Relaxed point defects in Te2O5 (P21)

Each is one defect in a periodic cell, named by the atoms that it adds and removes. Nearby atoms may have rearranged, and its site needn't be the most stable one. Unless it was free, the lattice is the bulk crystal's, which may come from another functional.

Os in place of one Te atom (O40OsTe15, charge -4), loosely relaxed in r2SCAN:
56
Lattice="0 9.4602 0 -3.425 4.7301 -7.8245 -10.8208 0 -0.092" pbc="T T T"
Te -10.232 8.953 -7.881
Te -7.502 6.594 -7.769
Os -12.927 6.678 -7.826
Te -7.475 11.349 -7.813
Te -12.883 11.353 -7.778
O -6.198 7.803 -7.179
O -6.119 12.568 -7.19
O -11.458 7.756 -7.057
O -8.828 7.858 -7.089
O -8.804 12.574 -7.148
O -3.419 12.625 -7.059
O -11.571 12.413 -6.993
O -3.338 7.697 -6.876
O -4.779 9.884 -6.28
O -4.701 5.154 -6.202
O -9.985 5.252 -6.152
O -10.09 9.912 -6.2
O -12.985 10.353 -6.191
O -7.434 10.496 -6.154
O -12.76 5.628 -6.109
O -7.416 5.761 -6.095
Te -8.749 4.747 -4.854
Te -3.266 4.777 -4.931
Te -3.556 9.395 -4.94
Te -8.734 9.522 -4.877
O -10.442 4.007 -4.024
O -3.653 6.369 -4.016
O -5.254 8.603 -4.016
O -3.819 10.988 -3.959
O -8.945 11.099 -3.954
O -5.165 3.975 -3.885
O -10.372 8.732 -3.886
O -8.933 6.317 -3.811
Te -5.443 2.402 -2.971
Te -10.942 2.472 -3.049
Te -5.465 7.022 -3.014
Te -10.675 7.129 -2.94
O -1.6 3.499 -2.311
O -6.703 8.027 -1.886
O -1.297 8.135 -1.761
O -6.803 3.382 -1.733
O -4.124 7.503 -1.712
O -4.131 2.827 -1.637
O -9.809 3.066 -1.629
O -9.403 7.682 -1.607
O -8.412 0.918 -0.954
O -10.783 5.715 -0.967
O -10.983 0.897 -0.864
O -5.38 0.795 -0.824
O -5.441 5.463 -0.759
O -2.75 5.49 -0.805
O -2.756 0.696 -0.75
O -8.123 5.445 -0.728
Te -1.403 4.195 -0.28
Te -6.823 8.963 -0.124
Te -1.351 9.024 -0.104

Os in place of one Te atom (O40OsTe15, charge -2, atomic moments summing to 1.9 μB), loosely relaxed in r2SCAN:
56
Lattice="0 9.4602 0 -3.425 4.7301 -7.8245 -10.8208 0 -0.092" pbc="T T T"
Os -12.883 6.631 -7.832
Te -7.476 6.591 -7.773
Te -12.88 11.334 -7.83
Te -7.473 11.328 -7.781
O -11.547 12.545 -7.183
O -6.136 12.565 -7.181
O -11.522 7.836 -7.084
O -8.818 7.835 -7.104
O -6.144 7.811 -7.133
O -8.847 12.576 -7.142
O -3.42 12.568 -7.095
O -3.432 7.895 -7.035
O -10.139 5.147 -6.275
O -10.111 9.912 -6.255
O -4.722 5.128 -6.217
O -4.755 9.917 -6.225
O -12.903 10.488 -6.159
O -7.487 5.719 -6.118
O -12.897 5.753 -6.073
O -7.474 10.506 -6.1
Te -8.86 4.706 -4.928
Te -3.333 4.762 -4.918
Te -8.821 9.477 -4.925
Te -3.435 9.456 -4.917
O -10.543 3.957 -3.998
O -9.136 6.318 -4.015
O -3.739 6.363 -3.99
O -10.507 8.7 -3.957
O -3.74 11.046 -3.974
O -9.116 11.067 -4.004
O -5.135 3.993 -3.884
O -5.13 8.682 -3.92
Te -10.822 2.376 -2.998
Te -5.428 2.398 -2.999
Te -10.831 7.099 -3.04
Te -5.405 7.067 -3.014
O -6.763 3.378 -1.797
O -1.378 3.404 -1.778
O -6.745 8.086 -1.809
O -1.36 8.094 -1.786
O -9.532 2.869 -1.727
O -9.513 7.519 -1.714
O -4.104 7.49 -1.668
O -4.118 2.786 -1.641
O -10.834 0.756 -0.883
O -8.095 0.711 -0.796
O -5.398 0.735 -0.8
O -2.716 0.734 -0.754
O -10.829 5.493 -0.848
O -8.113 5.467 -0.777
O -5.412 5.457 -0.772
O -2.703 5.442 -0.725
Te -6.799 8.979 -0.165
Te -6.809 4.204 -0.109
Te -1.356 4.22 -0.086
Te -1.342 8.997 -0.127

Os in place of one Te atom (O40OsTe15, atomic moments summing to 1.9 μB), loosely relaxed in r2SCAN:
56
Lattice="0 9.4602 0 -3.425 4.7301 -7.8245 -10.8208 0 -0.092" pbc="T T T"
Os -12.868 6.586 -7.832
Te -7.465 6.598 -7.77
Te -12.88 11.33 -7.834
Te -7.461 11.32 -7.781
O -11.5 7.807 -7.177
O -11.56 12.569 -7.19
O -6.136 12.551 -7.156
O -8.815 7.847 -7.114
O -6.121 7.809 -7.137
O -3.393 7.88 -7.102
O -8.837 12.563 -7.13
O -3.431 12.562 -7.083
O -10.159 5.138 -6.272
O -10.131 9.89 -6.265
O -4.763 5.114 -6.211
O -12.977 5.811 -6.196
O -4.736 9.882 -6.23
O -12.884 10.483 -6.17
O -7.492 5.733 -6.122
O -7.475 10.487 -6.112
Te -8.854 4.743 -4.918
Te -8.829 9.486 -4.919
Te -3.417 9.486 -4.898
Te -3.498 4.674 -4.849
O -3.745 6.328 -4.01
O -9.155 6.372 -4.048
O -9.129 11.106 -4.02
O -3.752 11.109 -4.015
O -10.524 3.996 -3.944
O -5.127 3.984 -3.857
O -10.5 8.749 -3.919
O -5.081 8.726 -3.878
Te -5.422 2.348 -2.963
Te -10.825 2.377 -3.037
Te -10.825 7.123 -3.046
Te -5.406 7.112 -2.992
O -6.757 3.373 -1.797
O -1.349 3.392 -1.77
O -6.759 8.116 -1.81
O -1.358 8.106 -1.768
O -9.521 2.795 -1.686
O -4.092 2.769 -1.65
O -9.507 7.511 -1.703
O -4.087 7.494 -1.657
O -10.809 5.475 -0.855
O -8.147 0.681 -0.756
O -10.852 0.754 -0.844
O -5.417 0.755 -0.8
O -8.091 5.468 -0.779
O -5.398 5.464 -0.798
O -2.713 0.718 -0.742
O -2.692 5.442 -0.736
Te -6.771 4.228 -0.129
Te -1.351 4.227 -0.098
Te -6.764 8.955 -0.144
Te -1.358 8.97 -0.112

Os in place of one Te atom (O40OsTe15, charge +2), loosely relaxed in r2SCAN:
56
Lattice="0 9.4602 0 -3.425 4.7301 -7.8245 -10.8208 0 -0.092" pbc="T T T"
Os -12.856 6.605 -7.85
Te -7.448 6.617 -7.765
Te -12.871 11.346 -7.829
Te -7.439 11.345 -7.779
O -11.59 7.821 -7.323
O -11.557 12.601 -7.183
O -6.117 7.844 -7.141
O -3.389 7.814 -7.143
O -8.85 7.851 -7.125
O -8.823 12.566 -7.104
O -6.127 12.555 -7.097
O -3.416 12.577 -7.055
O -10.154 5.181 -6.286
O -12.941 5.756 -6.33
O -10.17 9.866 -6.276
O -4.721 5.139 -6.186
O -4.715 9.863 -6.234
O -12.872 10.463 -6.181
O -7.479 5.767 -6.112
O -7.492 10.46 -6.143
Te -8.842 4.804 -4.916
Te -8.843 9.502 -4.92
Te -3.416 9.531 -4.864
Te -3.623 4.595 -4.711
O -9.167 6.431 -4.062
O -9.165 11.155 -4.07
O -3.791 11.181 -4.051
O -3.756 6.306 -3.984
O -10.543 4.054 -3.949
O -10.502 8.797 -3.895
O -5.227 3.965 -3.82
O -5.052 8.8 -3.829
Te -10.852 2.411 -3.132
Te -10.815 7.159 -3.033
Te -5.404 7.174 -2.971
Te -5.457 2.285 -2.922
O -6.786 3.351 -1.773
O -6.772 8.151 -1.8
O -9.55 2.717 -1.719
O -4.1 2.767 -1.657
O -1.326 3.364 -1.749
O -9.494 7.541 -1.685
O -1.332 8.15 -1.732
O -4.076 7.546 -1.635
O -10.785 5.47 -0.856
O -10.791 0.784 -0.785
O -5.403 0.765 -0.801
O -8.088 5.464 -0.789
O -5.373 5.506 -0.843
O -2.677 5.478 -0.759
O -2.668 0.742 -0.711
O -8.109 0.764 -0.745
Te -6.705 4.303 -0.171
Te -1.356 4.261 -0.114
Te -6.727 8.947 -0.12
Te -1.367 8.953 -0.062

Os in place of one Te atom (O40OsTe15, charge +4), loosely relaxed in r2SCAN:
56
Lattice="0 9.4602 0 -3.425 4.7301 -7.8245 -10.8208 0 -0.092" pbc="T T T"
Te -12.901 11.315 -7.758
Te -7.484 11.35 -7.78
Te -7.423 6.711 -7.684
O -11.568 7.773 -7.189
O -8.852 12.654 -7.196
O -3.394 7.845 -7.053
O -8.846 7.872 -7.079
O -11.564 12.552 -7.123
O -6.134 12.569 -7.134
O -6.099 7.858 -7.047
O -3.389 12.805 -7.001
O -10.157 5.24 -6.32
O -12.807 5.66 -6.168
O -10.226 9.863 -6.237
O -4.775 9.88 -6.172
O -7.49 5.708 -6.138
O -12.99 10.549 -6.061
O -7.541 10.54 -6.123
O -4.8 5.03 -6.011
Os -3.213 4.74 -5.22
Te -8.898 4.796 -4.901
Te -8.889 9.604 -4.87
Te -3.511 9.381 -4.833
O -2.604 3.302 -4.567
O -9.309 11.293 -4.178
O -9.113 6.466 -4.06
O -5.137 8.303 -4.088
O -10.624 4.193 -3.946
O -3.527 5.676 -3.821
O -10.471 8.851 -3.802
O -4.022 10.78 -3.685
Te -10.954 2.521 -3.162
Te -10.758 7.164 -3.045
Te -5.633 7.05 -2.818
Te -5.605 1.915 -2.572
O -6.84 8.235 -1.873
O -9.544 2.86 -1.844
O -6.766 3.364 -1.767
O -1.384 8.124 -1.779
O -1.382 3.409 -1.699
O -4.145 7.485 -1.696
O -4.18 2.775 -1.627
O -9.527 7.535 -1.6
O -5.466 0.811 -0.872
O -8.168 0.725 -0.828
O -10.883 0.819 -0.77
O -5.485 5.536 -0.789
O -10.879 5.558 -0.773
O -2.726 0.788 -0.709
O -8.159 5.435 -0.74
O -2.752 5.456 -0.724
Te -9.476 2.001 -0.198
Te -1.44 8.969 -0.162
Te -6.79 4.259 -0.095
Te -1.393 4.291 -0.066
Te -6.858 8.963 -0.1

Os in place of one Te atom (O40OsTe15, charge -3, atomic moments summing to 1 μB), loosely relaxed in r2SCAN:
56
Lattice="0 9.4602 0 -3.425 4.7301 -7.8245 -10.8208 0 -0.092" pbc="T T T"
Te -12.867 11.374 -7.865
Te -7.5 6.585 -7.765
Os -12.914 6.657 -7.794
Te -7.477 11.333 -7.8
O -11.521 12.538 -7.169
O -6.128 12.567 -7.195
O -8.838 7.832 -7.098
O -6.196 7.796 -7.148
O -8.838 12.581 -7.149
O -3.398 12.606 -7.105
O -11.488 7.829 -7.042
O -3.375 7.798 -6.955
O -10.106 5.143 -6.266
O -4.712 5.132 -6.218
O -10.085 9.937 -6.236
O -4.753 9.951 -6.237
O -12.903 10.499 -6.208
O -7.489 5.697 -6.119
O -7.452 10.518 -6.124
O -12.824 5.675 -6.039
Te -8.834 4.662 -4.919
Te -3.312 4.781 -4.913
Te -8.78 9.475 -4.913
Te -3.463 9.517 -4.941
O -10.506 3.914 -4.047
O -9.091 6.26 -3.968
O -3.742 6.4 -4.01
O -10.457 8.682 -3.976
O -9.012 11.038 -3.957
O -3.763 11.11 -3.989
O -5.186 4.036 -3.857
O -5.153 8.716 -3.92
Te -10.864 2.363 -3.012
Te -5.457 2.433 -2.993
Te -10.786 7.098 -3.013
Te -5.407 7.094 -3.027
O -1.45 3.43 -2.031
O -6.793 3.382 -1.765
O -6.747 8.093 -1.8
O -1.338 8.116 -1.796
O -9.61 2.893 -1.695
O -4.118 7.521 -1.677
O -9.454 7.616 -1.728
O -4.146 2.786 -1.632
O -10.784 5.62 -0.953
O -10.882 0.808 -0.878
O -8.094 0.723 -0.755
O -5.404 0.732 -0.807
O -2.737 0.725 -0.759
O -8.098 5.486 -0.781
O -5.424 5.458 -0.772
O -2.737 5.47 -0.78
Te -1.374 4.205 -0.185
Te -6.801 8.993 -0.158
Te -6.822 4.215 -0.078
Te -1.346 9.01 -0.13

Os in place of one Te atom (O40OsTe15, charge -1, atomic moments summing to 2.8 μB), loosely relaxed in r2SCAN:
56
Lattice="0 9.4602 0 -3.425 4.7301 -7.8245 -10.8208 0 -0.092" pbc="T T T"
Os -12.883 6.606 -7.821
Te -7.473 6.587 -7.778
Te -12.881 11.323 -7.829
Te -7.469 11.326 -7.783
O -11.517 7.827 -7.157
O -11.545 12.532 -7.184
O -6.133 12.549 -7.164
O -8.824 7.839 -7.117
O -6.142 7.807 -7.142
O -8.838 12.573 -7.139
O -3.422 12.56 -7.084
O -3.449 7.873 -7.049
O -10.148 5.136 -6.269
O -10.13 9.888 -6.266
O -4.752 5.112 -6.214
O -4.759 9.895 -6.23
O -12.9 10.463 -6.172
O -7.492 5.734 -6.12
O -12.927 5.754 -6.126
O -7.478 10.493 -6.113
Te -8.853 4.716 -4.926
Te -3.4 4.747 -4.897
Te -8.824 9.475 -4.929
Te -3.442 9.462 -4.906
O -10.528 3.977 -3.972
O -9.141 6.335 -4.024
O -3.74 6.367 -4.008
O -9.129 11.082 -4.032
O -3.748 11.079 -4.004
O -5.103 4.004 -3.861
O -10.496 8.713 -3.937
O -5.115 8.703 -3.897
Te -10.814 2.376 -3.016
Te -5.414 2.383 -2.993
Te -10.816 7.101 -3.039
Te -5.41 7.085 -2.999
O -6.754 3.388 -1.8
O -1.364 3.405 -1.776
O -6.748 8.093 -1.81
O -1.348 8.099 -1.767
O -9.522 2.816 -1.724
O -9.5 7.507 -1.702
O -4.089 7.487 -1.666
O -4.095 2.768 -1.649
O -10.824 5.489 -0.853
O -10.844 0.747 -0.846
O -8.094 0.708 -0.788
O -5.401 0.738 -0.802
O -8.104 5.457 -0.782
O -5.406 5.464 -0.788
O -2.71 0.713 -0.743
O -2.703 5.439 -0.732
Te -6.789 8.969 -0.157
Te -6.785 4.218 -0.128
Te -1.357 4.22 -0.094
Te -1.347 8.975 -0.111

Os in place of one Te atom (O40OsTe15, charge +1, atomic moments summing to 0.9 μB), loosely relaxed in r2SCAN:
56
Lattice="0 9.4602 0 -3.425 4.7301 -7.8245 -10.8208 0 -0.092" pbc="T T T"
Os -12.844 6.599 -7.816
Te -7.449 6.6 -7.758
Te -12.871 11.333 -7.832
Te -7.436 11.335 -7.78
O -11.599 7.881 -7.271
O -11.558 12.587 -7.198
O -8.849 7.827 -7.119
O -6.133 7.835 -7.129
O -3.396 7.848 -7.079
O -8.831 12.56 -7.129
O -6.124 12.563 -7.136
O -3.429 12.554 -7.076
O -12.956 5.675 -6.357
O -10.154 5.154 -6.277
O -10.145 9.873 -6.272
O -4.736 5.11 -6.185
O -4.723 9.878 -6.229
O -12.874 10.497 -6.16
O -7.484 5.744 -6.108
O -7.482 10.476 -6.126
Te -8.851 4.76 -4.915
Te -8.833 9.491 -4.918
Te -3.408 9.504 -4.889
Te -3.639 4.534 -4.731
O -9.167 6.387 -4.053
O -3.751 6.227 -3.958
O -9.154 11.124 -4.042
O -3.794 11.129 -4.022
O -10.54 4.01 -3.939
O -5.051 8.723 -3.871
O -10.501 8.759 -3.917
O -5.248 3.905 -3.844
Te -10.849 2.378 -3.078
Te -10.822 7.134 -3.035
Te -5.408 7.122 -2.976
Te -5.467 2.247 -2.903
O -6.779 3.346 -1.78
O -6.756 8.136 -1.815
O -1.343 8.128 -1.756
O -9.559 2.726 -1.684
O -4.108 2.758 -1.652
O -1.341 3.364 -1.749
O -9.497 7.515 -1.697
O -4.076 7.51 -1.652
O -10.781 5.452 -0.85
O -8.075 0.748 -0.772
O -5.382 0.744 -0.803
O -10.813 0.755 -0.828
O -8.072 5.471 -0.787
O -5.369 5.472 -0.824
O -2.677 0.741 -0.72
O -2.67 5.456 -0.739
Te -6.726 4.267 -0.155
Te -1.343 4.23 -0.094
Te -6.748 8.957 -0.14
Te -1.345 8.971 -0.096

Os in place of one Te atom (O40OsTe15, charge +3, atomic moments summing to 0.9 μB), loosely relaxed in r2SCAN:
56
Lattice="0 9.4602 0 -3.425 4.7301 -7.8245 -10.8208 0 -0.092" pbc="T T T"
Te -12.907 11.316 -7.754
Te -7.476 11.352 -7.798
Te -7.42 6.709 -7.714
O -11.563 7.777 -7.178
O -8.838 12.656 -7.207
O -8.849 7.87 -7.1
O -6.115 7.873 -7.073
O -3.419 7.877 -7.051
O -11.543 12.522 -7.123
O -6.151 12.576 -7.149
O -3.384 12.767 -6.979
O -10.167 5.208 -6.29
O -4.774 5.134 -6.188
O -7.501 5.728 -6.157
O -10.218 9.866 -6.231
O -4.794 9.9 -6.188
O -12.906 5.792 -6.099
O -12.98 10.475 -6.096
O -7.541 10.531 -6.144
Os -3.234 4.633 -5.188
Te -8.877 4.819 -4.885
Te -8.873 9.598 -4.877
Te -3.532 9.411 -4.847
O -2.277 3.36 -4.617
O -9.115 6.493 -4.065
O -5.156 8.32 -4.086
O -9.241 11.284 -4.148
O -10.528 4.195 -3.857
O -3.846 5.422 -3.783
O -10.46 8.873 -3.782
O -4.066 10.864 -3.765
Te -10.894 2.511 -3.11
Te -10.773 7.192 -3.022
Te -5.648 7.037 -2.84
Te -5.63 1.924 -2.574
O -6.825 8.244 -1.864
O -9.524 2.827 -1.762
O -6.774 3.377 -1.78
O -4.193 2.783 -1.651
O -1.373 3.406 -1.704
O -4.146 7.46 -1.729
O -1.372 8.119 -1.727
O -9.516 7.538 -1.595
O -5.474 0.822 -0.869
O -8.163 0.712 -0.788
O -10.869 0.8 -0.816
O -2.753 0.785 -0.754
O -5.494 5.537 -0.789
O -10.883 5.567 -0.787
O -8.16 5.438 -0.745
O -2.749 5.454 -0.742
Te -9.498 1.951 -0.101
Te -6.803 4.255 -0.093
Te -1.388 4.293 -0.076
Te -6.857 8.958 -0.092
Te -1.44 9.016 -0.121

Os in place of one Te atom (O40OsTe15, charge -5, atomic moments summing to 0.9 μB), loosely relaxed in r2SCAN:
56
Lattice="0 9.4602 0 -3.425 4.7301 -7.8245 -10.8208 0 -0.092" pbc="T T T"
Te -12.867 6.541 -7.799
Te -7.536 11.329 -7.846
Te -7.481 6.587 -7.733
Te -12.981 11.401 -7.622
O -6.235 12.569 -7.322
O -6.165 7.877 -7.19
O -3.485 7.919 -7.148
O -8.92 12.498 -7.089
O -11.639 12.845 -7.133
O -11.694 7.833 -6.985
O -8.796 7.705 -6.926
O -4.523 5.539 -6.428
O -10.076 9.863 -6.322
O -10.011 5.193 -6.204
O -4.705 9.954 -6.248
O -7.476 10.48 -6.157
O -7.277 5.638 -6.134
O -12.824 10.281 -5.992
O -3.639 12.696 -5.942
Os -3.583 4.822 -5.065
Te -8.785 9.363 -5.009
Te -8.711 4.657 -4.866
O -12.706 5.019 -4.943
Te -3.423 9.375 -4.88
O -10.496 8.547 -4.198
O -3.976 6.512 -4.132
O -8.912 6.272 -3.951
O -9.103 10.911 -3.972
O -5.366 8.751 -3.93
O -10.273 3.971 -3.82
O -3.565 10.876 -3.799
O -4.575 4.087 -3.687
Te -5.47 2.407 -3.141
Te -10.788 7.042 -3.103
Te -10.776 2.301 -2.973
Te -5.51 7.115 -3.04
O -6.878 3.575 -2.863
O -1.516 8.149 -2.212
O -1.371 3.35 -1.794
O -9.656 7.644 -1.756
O -4.171 7.549 -1.723
O -6.812 8.099 -1.728
O -9.44 2.808 -1.646
O -4.397 2.829 -1.554
O -10.865 0.841 -1.365
O -2.688 0.833 -0.868
O -10.925 5.491 -0.942
O -7.809 0.945 -0.828
O -2.744 5.445 -0.79
O -5.404 5.507 -0.834
O -5.263 0.597 -0.738
O -8.194 5.615 -0.608
Te -1.356 8.969 -0.468
Te -6.917 4.173 -0.17
Te -1.373 4.272 -0.145
Te -6.747 9.005 -0.103
